Relaxed structures from a DFT study of these cases:
- MoCl5 adsorbed on amorphous SiO2 with 4.1 Si-CH3 per nm²
- the reaction MoCl5 → MoCl4* + Cl* (opening one of the surface's Si-O bonds) on amorphous SiO2 with 4.1 Si-CH3 per nm²
- the reaction MoCl5 → MoCl4(CH3)* + Cl* (in which the surface's Si-C bond parts, with what it took from the surface in brackets) on amorphous SiO2 with 4.1 Si-CH3 per nm²

They can include metastable forms and reference structures, such as a clean host or a free molecule. Learned potentials proposed many of the starting structures, and made any amorphous part.

A slab (C6Cl5H24MoO54Si29, net moment 1 μB), relaxed in r2SCAN+rVV10 with the first 34 atoms held:
119
Lattice="12.0481 0 0 -0.1842 12.0409 0 0 0 30" pbc="T T F"
H 6.495 8.504 6
H 1.397 2.37 6.221
H 5.891 4.253 6.189
H 11.44 11.547 6.236
O 0.269 11.59 6.618
O 0.771 2.226 6.933
O 8.161 3.645 7.092
H 10.634 4.226 7.212
Si 6.606 3.958 7.436
Si 6.571 8.685 7.449
Si 0.771 0.764 7.654
O 7.192 10.182 7.744
H 2.94 4.14 7.884
Si 9.444 3.98 8.027
O 5.941 2.668 8.148
O 7.549 7.546 8.092
O 5.076 8.57 8.086
O 2.237 0.405 8.21
O 6.488 5.182 8.481
O 9.145 0.083 8.704
O 11.695 0.874 8.784
O 9.067 5.368 8.81
O 3.884 10.753 8.875
O 9.703 2.679 8.951
Si 7.654 6.183 8.968
Si 7.948 10.878 9
Si 3.326 0.06 9.346
Si 10.2 1.178 9.301
Si 4.285 9.267 9.312
O 8.806 9.659 9.647
O 2.968 8.441 9.835
O 6.863 11.426 10.101
O 5.329 9.28 10.562
O 2.308 11.819 10.685
Si 2.998 4.306 9.335
O 2.995 5.9 9.479
O 4.468 1.165 9.66
Si 5.356 2.518 9.666
O 4.366 3.744 9.986
O 1.78 3.631 10.173
O 7.332 6.454 10.528
Si 2.853 7.031 10.595
O 6.514 2.627 10.81
O 10.339 1.086 10.899
Si 9.222 9.485 11.204
O 1.426 6.809 11.338
O 10.704 10.042 11.438
O 11.712 3.272 11.586
O 4.148 7.033 11.586
Si 1.282 3.34 11.689
O 9.045 7.974 11.716
Si 7.107 11.461 11.712
O 9.021 3.145 11.817
Si 10.442 2.333 11.931
Si 4.986 8.399 11.919
O 7.933 0.845 12.048
Si 7.575 2.411 12.019
Si 7.708 7.086 11.965
Si 2.023 0.316 12.13
O 8.201 10.356 12.093
O 1.977 1.953 12.218
O 0.337 11.854 12.353
O 6.428 7.96 12.513
O 1.664 4.591 12.688
Si 11.461 10.602 12.748
Si 1.179 6.155 12.808
O 5.89 11.248 12.756
O 3.985 9.257 12.856
O 8.07 5.99 13.072
O 0.344 9.357 13.193
O 2.792 11.664 13.247
O 10.738 1.762 13.401
O 11.728 6.205 13.438
O 7.048 2.722 13.528
O 1.962 7.201 13.797
Si 3.385 10.31 13.937
O 10.416 11.183 13.862
H 10.408 4.329 14.11
H 8.95 3.43 14.273
Si 1.17 8.547 14.327
Si 5.992 11.213 14.418
Si 10.31 0.642 14.492
Si 8.581 5.828 14.623
C 9.507 4.234 14.717
H 7.069 9.085 14.741
H 8.304 10.333 14.71
O 8.742 0.945 14.808
Si 7.356 1.816 14.887
O 2.274 9.58 14.866
O 6.197 0.695 14.955
Si 11.338 6.639 15.005
O 9.743 6.939 15.009
O 4.56 10.684 14.952
C 7.302 10.102 15.061
Cl 3.186 2.256 15.311
O 0.068 8.035 15.388
H 6.307 5.411 15.456
H 6.758 7.105 15.621
H 9.804 3.957 15.726
C 7.124 6.082 15.728
H 0.323 0.721 15.788
H -0.021 4.377 15.805
C 11.309 0.836 16.015
C -0.06 5.388 16.209
H 7.289 10.127 16.153
H 11.16 1.822 16.459
C 7.215 2.764 16.452
H 6.226 3.219 16.536
H 0.956 5.68 16.487
H 7.953 3.542 16.607
H 11.056 0.083 16.763
H 7.363 5.925 16.781
H 11.399 5.366 17.128
H 7.307 2.04 17.265
Cl 2.312 11.926 17.449
Mo 3.116 2.098 17.516
Cl 3.749 4.317 17.759
Cl 1.205 2.59 18.575
Cl 4.845 1.509 18.813

A slab (C6Cl5H24MoO54Si29, net moment 1 μB), relaxed in r2SCAN+rVV10 with the first 34 atoms held:
119
Lattice="12.0481 0 0 -0.1842 12.0409 0 0 0 30" pbc="T T F"
H 6.495 8.504 6
H 1.397 2.37 6.221
H 5.891 4.253 6.189
H 11.44 11.547 6.236
O 0.269 11.59 6.618
O 0.771 2.226 6.933
O 8.161 3.645 7.092
H 10.634 4.226 7.212
Si 6.606 3.958 7.436
Si 6.571 8.685 7.449
Si 0.771 0.764 7.654
O 7.192 10.182 7.744
H 2.94 4.14 7.884
Si 9.444 3.98 8.027
O 5.941 2.668 8.148
O 7.549 7.546 8.092
O 5.076 8.57 8.086
O 2.237 0.405 8.21
O 6.488 5.182 8.481
O 9.145 0.083 8.704
O 11.695 0.874 8.784
O 9.067 5.368 8.81
O 3.884 10.753 8.875
O 9.703 2.679 8.951
Si 7.654 6.183 8.968
Si 7.948 10.878 9
Si 3.326 0.06 9.346
Si 10.2 1.178 9.301
Si 4.285 9.267 9.312
O 8.806 9.659 9.647
O 2.968 8.441 9.835
O 6.863 11.426 10.101
O 5.329 9.28 10.562
O 2.308 11.819 10.685
Si 2.998 4.306 9.335
O 2.995 5.9 9.479
O 4.468 1.165 9.66
Si 5.356 2.518 9.666
O 4.366 3.744 9.986
O 1.78 3.63 10.173
O 7.332 6.454 10.528
Si 2.853 7.031 10.595
O 6.514 2.628 10.811
O 10.338 1.086 10.899
Si 9.222 9.485 11.204
O 1.426 6.81 11.338
O 10.703 10.042 11.439
O 11.712 3.272 11.586
O 4.147 7.033 11.586
Si 1.282 3.34 11.689
O 9.044 7.974 11.716
Si 7.107 11.461 11.712
O 9.021 3.145 11.817
Si 10.442 2.332 11.931
Si 4.986 8.399 11.919
O 7.934 0.845 12.048
Si 7.575 2.411 12.019
Si 7.708 7.086 11.965
Si 2.023 0.316 12.129
O 8.201 10.356 12.094
O 1.977 1.953 12.218
O 0.336 11.854 12.352
O 6.428 7.959 12.513
O 1.664 4.591 12.687
Si 11.462 10.602 12.749
Si 1.178 6.155 12.808
O 5.89 11.249 12.755
O 3.985 9.257 12.856
O 8.069 5.99 13.072
O 0.346 9.357 13.191
O 2.79 11.664 13.247
O 10.738 1.762 13.4
O 11.728 6.205 13.439
O 7.049 2.722 13.529
O 1.962 7.2 13.797
Si 3.385 10.31 13.937
O 10.419 11.182 13.864
H 10.408 4.329 14.106
H 8.952 3.429 14.274
Si 1.17 8.546 14.326
Si 5.992 11.212 14.418
Si 10.311 0.642 14.492
Si 8.582 5.827 14.623
C 9.509 4.234 14.716
H 7.068 9.084 14.735
H 8.303 10.331 14.709
O 8.742 0.941 14.807
Si 7.357 1.814 14.887
O 2.275 9.578 14.866
O 6.198 0.694 14.955
Si 11.337 6.639 15.004
O 9.742 6.939 15.009
O 4.559 10.685 14.951
C 7.301 10.099 15.058
Cl 3.221 2.257 15.316
H 6.3 5.424 15.44
O 0.067 8.036 15.386
H 6.773 7.109 15.639
H 9.809 3.959 15.724
C 7.124 6.078 15.728
H 0.323 0.751 15.788
H -0.018 4.379 15.811
C 11.307 0.844 16.016
C -0.061 5.391 16.212
H 7.286 10.121 16.151
H 11.139 1.824 16.466
C 7.219 2.762 16.453
H 6.243 3.246 16.524
H 0.953 5.687 16.492
H 7.979 3.516 16.621
H 11.07 0.082 16.76
H 7.356 5.898 16.779
H 11.395 5.37 17.129
H 7.278 2.034 17.265
Cl 2.302 11.898 17.406
Mo 3.144 2.057 17.517
Cl 3.831 4.254 17.808
Cl 1.241 2.566 18.581
Cl 4.862 1.403 18.799

A slab (C6Cl5H24MoO54Si29, net moment 1 μB), relaxed in r2SCAN+rVV10 with the first 34 atoms held:
119
Lattice="12.0481 0 0 -0.1842 12.0409 0 0 0 30" pbc="T T F"
H 6.495 8.504 6
H 1.397 2.37 6.221
H 5.891 4.253 6.189
H 11.44 11.547 6.236
O 0.269 11.59 6.618
O 0.771 2.226 6.933
O 8.161 3.645 7.092
H 10.634 4.226 7.212
Si 6.606 3.958 7.436
Si 6.571 8.685 7.449
Si 0.771 0.764 7.654
O 7.192 10.182 7.744
H 2.94 4.14 7.884
Si 9.444 3.98 8.027
O 5.941 2.668 8.148
O 7.549 7.546 8.092
O 5.076 8.57 8.086
O 2.237 0.405 8.21
O 6.488 5.182 8.481
O 9.145 0.083 8.704
O 11.695 0.874 8.784
O 9.067 5.368 8.81
O 3.884 10.753 8.875
O 9.703 2.679 8.951
Si 7.654 6.183 8.968
Si 7.948 10.878 9
Si 3.326 0.06 9.346
Si 10.2 1.178 9.301
Si 4.285 9.267 9.312
O 8.806 9.659 9.647
O 2.968 8.441 9.835
O 6.863 11.426 10.101
O 5.329 9.28 10.562
O 2.308 11.819 10.685
Si 2.994 4.299 9.333
O 2.988 5.894 9.468
O 4.466 1.164 9.656
Si 5.352 2.517 9.663
O 4.363 3.744 9.985
O 1.777 3.618 10.165
O 7.339 6.442 10.534
Si 2.86 7.026 10.581
O 6.507 2.616 10.807
O 10.33 1.086 10.901
Si 9.216 9.486 11.21
O 1.427 6.827 11.315
O 10.69 10.046 11.49
O 11.688 3.281 11.558
O 4.156 7.017 11.569
Si 1.259 3.329 11.675
O 9.044 7.972 11.711
Si 7.095 11.456 11.712
O 8.996 3.147 11.81
Si 10.421 2.344 11.92
Si 4.986 8.388 11.91
Si 7.556 2.405 12.024
Si 7.711 7.082 11.97
Si 2.018 0.299 12.138
O 7.919 0.839 12.068
O 8.186 10.349 12.094
O 1.931 1.936 12.213
O 0.354 11.792 12.4
O 6.425 7.952 12.51
O 1.629 4.594 12.664
O 5.866 11.229 12.736
Si 1.161 6.16 12.77
O 3.969 9.234 12.837
Si 11.414 10.602 12.823
O 8.08 6.016 13.105
O 2.805 11.652 13.243
O 10.719 1.799 13.395
O 11.703 6.267 13.375
O 0.192 9.314 13.359
O 7.015 2.728 13.522
O 1.937 7.184 13.789
Si 3.386 10.29 13.922
O 10.379 11.248 13.906
H 10.325 4.279 14.136
H 8.84 3.445 14.305
Si 1.157 8.509 14.371
Si 5.979 11.199 14.399
Si 10.292 0.717 14.526
Si 8.575 5.847 14.661
H 7.132 9.1 14.659
H 8.307 10.403 14.717
C 9.429 4.221 14.755
O 2.275 9.546 14.84
O 6.176 0.679 14.92
O 8.724 1.013 14.854
Si 7.302 1.829 14.894
O 4.562 10.64 14.942
Si 11.373 6.515 14.987
C 7.309 10.111 15.028
O 9.803 6.888 15.051
H 0.143 4.211 15.29
H 6.295 5.55 15.523
O 0.143 7.9 15.522
H 6.831 7.222 15.676
H 0.328 0.856 15.795
H 9.725 3.932 15.761
C 7.147 6.182 15.777
C 0.094 5.106 15.911
C 11.316 0.995 16.02
H 7.262 10.092 16.119
H 1.117 5.397 16.161
H 11.18 2.017 16.382
C 7.049 2.778 16.446
H 6.035 3.185 16.453
H 7.745 3.586 16.643
H 11.058 0.311 16.829
H 11.64 4.86 16.845
H 7.407 6.019 16.825
Cl 10.128 9.623 16.873
H 7.113 2.062 17.268
Cl 1.095 10.608 17.491
Mo 11.907 8.709 17.919
Cl 1.758 7.475 18.021
Cl 10.61 6.82 18.361
Cl 11.64 9.362 20.037

A slab (C6Cl5H24MoO54Si29, net moment 1 μB), relaxed in r2SCAN+rVV10 with the first 34 atoms held:
119
Lattice="12.0481 0 0 -0.1842 12.0409 0 0 0 30" pbc="T T F"
H 6.495 8.504 6
H 1.397 2.37 6.221
H 5.891 4.253 6.189
H 11.44 11.547 6.236
O 0.269 11.59 6.618
O 0.771 2.226 6.933
O 8.161 3.645 7.092
H 10.634 4.226 7.212
Si 6.606 3.958 7.436
Si 6.571 8.685 7.449
Si 0.771 0.764 7.654
O 7.192 10.182 7.744
H 2.94 4.14 7.884
Si 9.444 3.98 8.027
O 5.941 2.668 8.148
O 7.549 7.546 8.092
O 5.076 8.57 8.086
O 2.237 0.405 8.21
O 6.488 5.182 8.481
O 9.145 0.083 8.704
O 11.695 0.874 8.784
O 9.067 5.368 8.81
O 3.884 10.753 8.875
O 9.703 2.679 8.951
Si 7.654 6.183 8.968
Si 7.948 10.878 9
Si 3.326 0.06 9.346
Si 10.2 1.178 9.301
Si 4.285 9.267 9.312
O 8.806 9.659 9.647
O 2.968 8.441 9.835
O 6.863 11.426 10.101
O 5.329 9.28 10.562
O 2.308 11.819 10.685
Si 2.998 4.306 9.335
O 2.996 5.9 9.479
O 4.468 1.165 9.66
Si 5.356 2.518 9.666
O 4.366 3.744 9.986
O 1.781 3.631 10.173
O 7.332 6.454 10.528
Si 2.853 7.031 10.595
O 6.514 2.627 10.811
O 10.338 1.086 10.899
Si 9.222 9.485 11.204
O 1.426 6.81 11.338
O 10.704 10.042 11.437
O 11.712 3.272 11.586
O 4.148 7.033 11.586
Si 1.282 3.34 11.689
O 9.045 7.974 11.716
Si 7.107 11.46 11.712
O 9.021 3.145 11.817
Si 10.442 2.332 11.931
Si 4.986 8.4 11.919
O 7.933 0.845 12.049
Si 7.575 2.41 12.019
Si 7.708 7.086 11.965
Si 2.023 0.316 12.129
O 8.202 10.356 12.093
O 1.977 1.953 12.218
O 0.337 11.855 12.353
O 6.428 7.96 12.513
O 1.663 4.591 12.688
Si 11.461 10.602 12.747
Si 1.178 6.156 12.808
O 5.89 11.247 12.755
O 3.984 9.257 12.856
O 8.069 5.99 13.072
O 0.345 9.358 13.191
O 2.791 11.664 13.247
O 10.738 1.762 13.4
O 11.727 6.206 13.437
O 7.049 2.722 13.529
O 1.961 7.201 13.797
Si 3.385 10.311 13.938
O 10.416 11.183 13.861
H 10.408 4.329 14.111
H 8.951 3.429 14.276
Si 1.17 8.548 14.327
Si 5.993 11.211 14.418
Si 10.312 0.642 14.492
Si 8.58 5.828 14.623
C 9.507 4.234 14.718
H 7.071 9.083 14.734
H 8.305 10.332 14.709
O 8.745 0.945 14.811
Si 7.357 1.815 14.887
O 2.274 9.58 14.866
O 6.2 0.693 14.954
Si 11.336 6.641 15.003
O 9.742 6.939 15.009
O 4.56 10.684 14.952
C 7.303 10.099 15.057
Cl 3.191 2.253 15.315
H 6.305 5.412 15.45
O 0.066 8.037 15.386
H 6.759 7.105 15.623
H 9.805 3.96 15.728
C 7.122 6.08 15.727
H 0.327 0.709 15.785
H -0.019 4.38 15.805
C 11.315 0.834 16.013
C -0.059 5.391 16.208
H 7.288 10.121 16.15
H 11.174 1.822 16.454
C 7.212 2.763 16.453
H 6.229 3.231 16.527
H 0.957 5.685 16.483
H 7.96 3.53 16.617
H 11.056 0.086 16.765
H 7.358 5.918 16.78
H 11.401 5.37 17.128
H 7.287 2.036 17.265
Mo 3.122 2.12 17.523
Cl 2.323 11.946 17.458
Cl 3.77 4.338 17.736
Cl 1.209 2.625 18.569
Cl 4.839 1.541 18.841

A slab (C6Cl5H24MoO54Si29, net moment 1 μB), relaxed in r2SCAN+rVV10 with the first 34 atoms held:
119
Lattice="12.0481 0 0 -0.1842 12.0409 0 0 0 30" pbc="T T F"
H 6.495 8.504 6
H 1.397 2.37 6.221
H 5.891 4.253 6.189
H 11.44 11.547 6.236
O 0.269 11.59 6.618
O 0.771 2.226 6.933
O 8.161 3.645 7.092
H 10.634 4.226 7.212
Si 6.606 3.958 7.436
Si 6.571 8.685 7.449
Si 0.771 0.764 7.654
O 7.192 10.182 7.744
H 2.94 4.14 7.884
Si 9.444 3.98 8.027
O 5.941 2.668 8.148
O 7.549 7.546 8.092
O 5.076 8.57 8.086
O 2.237 0.405 8.21
O 6.488 5.182 8.481
O 9.145 0.083 8.704
O 11.695 0.874 8.784
O 9.067 5.368 8.81
O 3.884 10.753 8.875
O 9.703 2.679 8.951
Si 7.654 6.183 8.968
Si 7.948 10.878 9
Si 3.326 0.06 9.346
Si 10.2 1.178 9.301
Si 4.285 9.267 9.312
O 8.806 9.659 9.647
O 2.968 8.441 9.835
O 6.863 11.426 10.101
O 5.329 9.28 10.562
O 2.308 11.819 10.685
Si 2.992 4.305 9.336
O 2.984 5.899 9.481
O 4.469 1.165 9.659
Si 5.355 2.519 9.667
O 4.362 3.744 9.984
O 1.774 3.631 10.173
O 7.333 6.46 10.526
Si 2.852 7.031 10.596
O 6.513 2.629 10.811
O 10.33 1.085 10.903
Si 9.237 9.495 11.199
O 1.425 6.82 11.345
O 10.717 10.055 11.432
O 11.711 3.262 11.597
O 4.154 7.027 11.579
Si 1.283 3.338 11.693
O 9.052 7.983 11.714
Si 7.105 11.451 11.711
O 9.015 3.141 11.825
Si 10.436 2.328 11.94
Si 4.982 8.399 11.917
Si 7.565 2.41 12.029
Si 7.707 7.109 11.952
Si 2.036 0.321 12.135
O 7.906 0.841 12.069
O 8.222 10.367 12.088
O 1.986 1.956 12.215
O 0.346 11.866 12.368
O 6.429 7.967 12.513
O 1.657 4.597 12.684
O 5.891 11.181 12.741
Si 1.174 6.158 12.812
O 3.959 9.243 12.843
Si 11.459 10.62 12.752
O 8.085 5.997 13.052
O 0.333 9.367 13.197
O 2.808 11.664 13.247
O 10.714 1.772 13.419
O 7.048 2.735 13.535
O 11.724 6.201 13.452
O 1.95 7.209 13.803
Si 3.389 10.304 13.933
O 10.405 11.198 13.858
H 8.884 3.444 14.336
H 10.393 4.275 14.251
Si 1.165 8.561 14.327
Si 6.002 11.175 14.403
Si 10.29 0.649 14.512
Si 8.624 5.849 14.57
H 8.302 10.249 14.59
O 8.727 0.965 14.846
C 9.449 4.234 14.796
O 6.177 0.668 14.887
Si 7.314 1.808 14.893
O 2.268 9.591 14.867
O 4.579 10.629 14.947
Si 11.347 6.654 15.016
O 9.743 6.957 14.987
H 7.053 9.069 14.981
C 7.341 10.118 15.08
O 0.062 8.055 15.392
H 0.315 0.71 15.812
H 9.655 4.004 15.838
Cl 6.967 6.173 15.753
H 11.915 4.388 15.922
C 11.299 0.809 16.038
H 7.466 10.337 16.143
C -0.059 5.426 16.236
H 6.064 3.193 16.427
H 0.998 5.656 16.393
H 11.139 1.775 16.521
C 7.054 2.734 16.455
H 7.77 3.508 16.707
H 11.038 0.027 16.754
H 11.486 5.538 17.198
H 7.049 2 17.265
H 6.3 8.709 17.398
H 5.112 7.419 17.838
Cl 8.878 8.471 18.137
C 5.971 8.002 18.151
Cl 9.038 5.308 18.544
Mo 7.507 6.913 19.105
H 5.74 8.532 19.094
Cl 5.918 5.262 19.198
Cl 7.692 7.44 21.24

A slab (C6Cl5H24MoO54Si29, net moment 1 μB), relaxed in r2SCAN+rVV10 with the first 34 atoms held:
119
Lattice="12.0481 0 0 -0.1842 12.0409 0 0 0 30" pbc="T T F"
H 6.495 8.504 6
H 1.397 2.37 6.221
H 5.891 4.253 6.189
H 11.44 11.547 6.236
O 0.269 11.59 6.618
O 0.771 2.226 6.933
O 8.161 3.645 7.092
H 10.634 4.226 7.212
Si 6.606 3.958 7.436
Si 6.571 8.685 7.449
Si 0.771 0.764 7.654
O 7.192 10.182 7.744
H 2.94 4.14 7.884
Si 9.444 3.98 8.027
O 5.941 2.668 8.148
O 7.549 7.546 8.092
O 5.076 8.57 8.086
O 2.237 0.405 8.21
O 6.488 5.182 8.481
O 9.145 0.083 8.704
O 11.695 0.874 8.784
O 9.067 5.368 8.81
O 3.884 10.753 8.875
O 9.703 2.679 8.951
Si 7.654 6.183 8.968
Si 7.948 10.878 9
Si 3.326 0.06 9.346
Si 10.2 1.178 9.301
Si 4.285 9.267 9.312
O 8.806 9.659 9.647
O 2.968 8.441 9.835
O 6.863 11.426 10.101
O 5.329 9.28 10.562
O 2.308 11.819 10.685
Si 2.99 4.306 9.336
O 2.976 5.899 9.49
O 4.47 1.165 9.66
Si 5.354 2.521 9.667
O 4.36 3.745 9.985
O 1.769 3.629 10.167
O 7.328 6.461 10.525
Si 2.846 7.035 10.602
O 6.514 2.635 10.814
O 10.332 1.081 10.902
Si 9.231 9.485 11.2
O 1.422 6.833 11.359
O 10.717 10.036 11.418
O 11.711 3.261 11.6
O 4.148 7.031 11.585
Si 1.282 3.342 11.689
O 9.044 7.976 11.718
Si 7.109 11.453 11.709
O 9.025 3.134 11.831
Si 10.445 2.319 11.946
Si 4.983 8.399 11.917
Si 7.571 2.413 12.025
Si 7.705 7.09 11.961
Si 2.031 0.326 12.13
O 7.911 0.843 12.062
O 8.22 10.365 12.09
O 1.987 1.959 12.206
O 0.342 11.866 12.352
O 6.426 7.963 12.515
O 1.658 4.603 12.674
Si 11.474 10.603 12.726
O 5.891 11.205 12.742
Si 1.174 6.161 12.823
O 3.97 9.251 12.85
O 8.061 5.98 13.058
O 0.374 9.365 13.156
O 2.801 11.672 13.249
O 10.741 1.746 13.417
O 7.055 2.729 13.538
O 11.725 6.205 13.464
O 1.955 7.204 13.821
O 10.418 11.164 13.84
Si 3.384 10.312 13.93
H 10.424 4.321 14.168
H 8.951 3.438 14.296
Si 1.168 8.564 14.318
Si 6.001 11.184 14.401
Si 10.31 0.613 14.494
Si 8.571 5.834 14.609
C 9.502 4.245 14.745
H 8.313 10.306 14.686
O 8.744 0.932 14.811
H 7.078 9.061 14.763
O 6.2 0.672 14.913
Si 7.354 1.796 14.88
O 2.269 9.595 14.869
O 4.57 10.657 14.947
Si 11.303 6.688 15.006
O 9.707 6.978 14.976
C 7.316 10.085 15.055
H 6.302 5.385 15.39
O 0.035 8.091 15.364
Cl 2.044 2.757 15.456
H 6.72 7.08 15.612
C 7.1 6.06 15.702
H 9.762 3.981 15.768
H 0.264 0.475 15.906
H 11.894 4.464 15.994
C 11.26 0.72 16.06
H 7.318 10.135 16.147
C 11.9 5.507 16.298
H 11.206 1.72 16.492
C 7.177 2.717 16.462
H 6.226 3.252 16.476
H 0.881 5.778 16.548
H 7.962 3.429 16.69
H 10.852 0.011 16.784
H 7.32 5.876 16.755
Cl 3.902 4.765 17.056
Cl 3.966 0.834 17.181
H 11.308 5.605 17.211
H 7.146 1.973 17.262
Mo 2.988 2.777 17.563
Cl 0.96 2.865 18.499
Cl 3.944 2.923 19.661

A slab (C6H24O54Si29), relaxed in r2SCAN+rVV10 with the first 34 atoms held:
113
Lattice="12.0481 0 0 -0.1842 12.0409 0 0 0 30" pbc="T T F"
H 6.495 8.504 6
H 1.397 2.37 6.221
H 5.891 4.253 6.189
H 11.44 11.547 6.235
O 0.269 11.591 6.618
O 0.771 2.226 6.933
O 8.161 3.645 7.092
H 10.633 4.226 7.212
Si 6.606 3.958 7.436
Si 6.571 8.685 7.449
Si 0.771 0.764 7.654
O 7.192 10.182 7.744
H 2.94 4.14 7.884
Si 9.444 3.98 8.027
O 5.941 2.668 8.148
O 7.549 7.546 8.092
O 5.076 8.57 8.086
O 2.237 0.405 8.21
O 6.488 5.182 8.481
O 9.145 0.083 8.704
O 11.695 0.874 8.784
O 9.067 5.368 8.81
O 3.884 10.753 8.875
O 9.703 2.679 8.951
Si 7.654 6.183 8.968
Si 7.948 10.878 9.001
Si 3.326 0.06 9.346
Si 10.2 1.178 9.301
Si 4.285 9.267 9.312
O 8.806 9.659 9.647
O 2.968 8.441 9.835
O 6.863 11.426 10.101
O 5.329 9.28 10.562
O 2.308 11.819 10.685
Si 2.997 4.306 9.335
O 2.989 5.9 9.482
O 4.468 1.165 9.659
Si 5.356 2.518 9.666
O 4.367 3.745 9.985
O 1.779 3.631 10.172
O 7.328 6.457 10.526
Si 2.849 7.032 10.596
O 6.513 2.622 10.814
O 10.333 1.086 10.901
Si 9.224 9.485 11.203
O 1.421 6.818 11.341
O 10.704 10.046 11.436
O 11.71 3.271 11.582
O 4.147 7.03 11.584
Si 1.28 3.341 11.689
O 9.043 7.974 11.715
Si 7.105 11.455 11.711
O 9.017 3.142 11.821
Si 10.441 2.334 11.933
Si 4.982 8.399 11.917
Si 7.571 2.407 12.025
Si 7.704 7.088 11.962
Si 2.026 0.322 12.131
O 7.923 0.84 12.066
O 8.205 10.356 12.093
O 1.977 1.957 12.215
O 0.337 11.863 12.352
O 6.424 7.96 12.513
O 1.653 4.598 12.684
Si 11.459 10.613 12.744
O 5.884 11.219 12.743
Si 1.168 6.159 12.809
O 3.969 9.251 12.848
O 8.064 5.986 13.065
O 0.342 9.367 13.186
O 2.792 11.665 13.248
O 10.737 1.773 13.407
O 11.718 6.207 13.443
O 7.052 2.724 13.536
O 1.949 7.204 13.803
Si 3.383 10.309 13.932
O 10.414 11.195 13.859
H 10.401 4.321 14.181
H 8.923 3.451 14.29
Si 1.163 8.556 14.323
Si 5.997 11.187 14.405
Si 10.32 0.652 14.501
Si 8.564 5.844 14.619
H 7.107 9.07 14.701
H 8.317 10.34 14.703
O 8.761 0.97 14.849
C 9.477 4.246 14.755
O 6.212 0.668 14.927
Si 7.348 1.807 14.892
O 2.268 9.585 14.866
O 4.567 10.659 14.946
Si 11.314 6.661 14.999
O 9.721 6.966 14.991
C 7.317 10.085 15.041
H 6.283 5.442 15.417
O 0.05 8.055 15.379
H 6.736 7.134 15.599
C 7.096 6.109 15.708
H 0.359 0.686 15.776
H 9.73 3.967 15.776
H -0.056 4.413 15.868
C 11.348 0.806 16.016
H 7.295 10.091 16.134
C 11.935 5.433 16.242
H 11.214 1.778 16.496
C 7.123 2.744 16.458
H 6.101 3.125 16.498
H 0.888 5.742 16.547
H 7.804 3.569 16.632
H 11.083 0.03 16.738
H 7.321 5.947 16.764
H 11.309 5.435 17.138
H 7.232 2.026 17.274

A slab (C6H24O54Si29), relaxed in r2SCAN+rVV10 with the first 34 atoms held:
113
Lattice="12.0481 0 0 -0.1842 12.0409 0 0 0 30" pbc="T T F"
H 6.495 8.504 6
H 1.397 2.37 6.221
H 5.891 4.253 6.189
H 11.44 11.547 6.235
O 0.269 11.591 6.618
O 0.771 2.226 6.933
O 8.161 3.645 7.092
H 10.633 4.226 7.212
Si 6.606 3.958 7.436
Si 6.571 8.685 7.449
Si 0.771 0.764 7.654
O 7.192 10.182 7.744
H 2.94 4.14 7.884
Si 9.444 3.98 8.027
O 5.941 2.668 8.148
O 7.549 7.546 8.092
O 5.076 8.57 8.086
O 2.237 0.405 8.21
O 6.488 5.182 8.481
O 9.145 0.083 8.704
O 11.695 0.874 8.784
O 9.067 5.368 8.81
O 3.884 10.753 8.875
O 9.703 2.679 8.951
Si 7.654 6.183 8.968
Si 7.948 10.878 9.001
Si 3.326 0.06 9.346
Si 10.2 1.178 9.301
Si 4.285 9.267 9.312
O 8.806 9.659 9.647
O 2.968 8.441 9.835
O 6.863 11.426 10.101
O 5.329 9.28 10.562
O 2.308 11.819 10.685
Si 2.997 4.305 9.335
O 2.988 5.899 9.479
O 4.468 1.165 9.659
Si 5.356 2.518 9.666
O 4.367 3.745 9.985
O 1.779 3.629 10.171
O 7.331 6.454 10.528
Si 2.849 7.031 10.594
O 6.513 2.622 10.814
O 10.334 1.086 10.901
Si 9.224 9.485 11.204
O 1.421 6.816 11.339
O 10.703 10.047 11.439
O 11.71 3.272 11.583
O 4.147 7.029 11.581
Si 1.281 3.34 11.688
O 9.043 7.974 11.716
Si 7.105 11.454 11.711
O 9.017 3.141 11.82
Si 10.441 2.334 11.932
Si 4.981 8.398 11.915
Si 7.571 2.406 12.025
Si 7.704 7.088 11.965
Si 2.027 0.32 12.132
O 7.924 0.839 12.065
O 8.204 10.355 12.093
O 1.975 1.955 12.215
O 0.34 11.857 12.357
O 6.423 7.96 12.513
O 1.657 4.596 12.683
Si 11.458 10.61 12.749
O 5.884 11.22 12.742
Si 1.173 6.157 12.807
O 3.969 9.249 12.847
O 8.06 5.994 13.077
O 0.336 9.36 13.194
O 2.796 11.666 13.248
O 10.736 1.773 13.406
O 11.724 6.203 13.445
O 7.052 2.722 13.536
O 1.956 7.204 13.798
Si 3.385 10.308 13.931
O 10.415 11.195 13.864
H 10.399 4.316 14.17
H 8.914 3.455 14.282
Si 1.166 8.552 14.325
Si 5.998 11.186 14.404
Si 10.32 0.654 14.503
Si 8.573 5.846 14.628
C 9.478 4.243 14.749
H 7.107 9.068 14.702
H 8.317 10.34 14.696
O 8.76 0.97 14.85
O 6.212 0.667 14.928
Si 7.348 1.806 14.892
O 2.27 9.584 14.864
O 4.569 10.655 14.945
Si 11.326 6.652 15.003
O 9.734 6.962 14.999
C 7.319 10.084 15.039
O 0.066 8.042 15.389
H 6.309 5.435 15.489
H 6.757 7.133 15.638
C 7.126 6.111 15.745
H 0.358 0.707 15.782
H 9.735 3.956 15.767
H -0.053 4.396 15.85
C 11.345 0.821 16.018
H 7.3 10.095 16.132
C 11.948 5.413 16.234
H 11.203 1.796 16.489
C 7.12 2.742 16.457
H 6.104 3.141 16.487
H 0.908 5.711 16.529
H 7.814 3.554 16.644
H 11.084 0.05 16.746
H 7.385 5.961 16.794
H 11.335 5.41 17.137
H 7.206 2.02 17.273
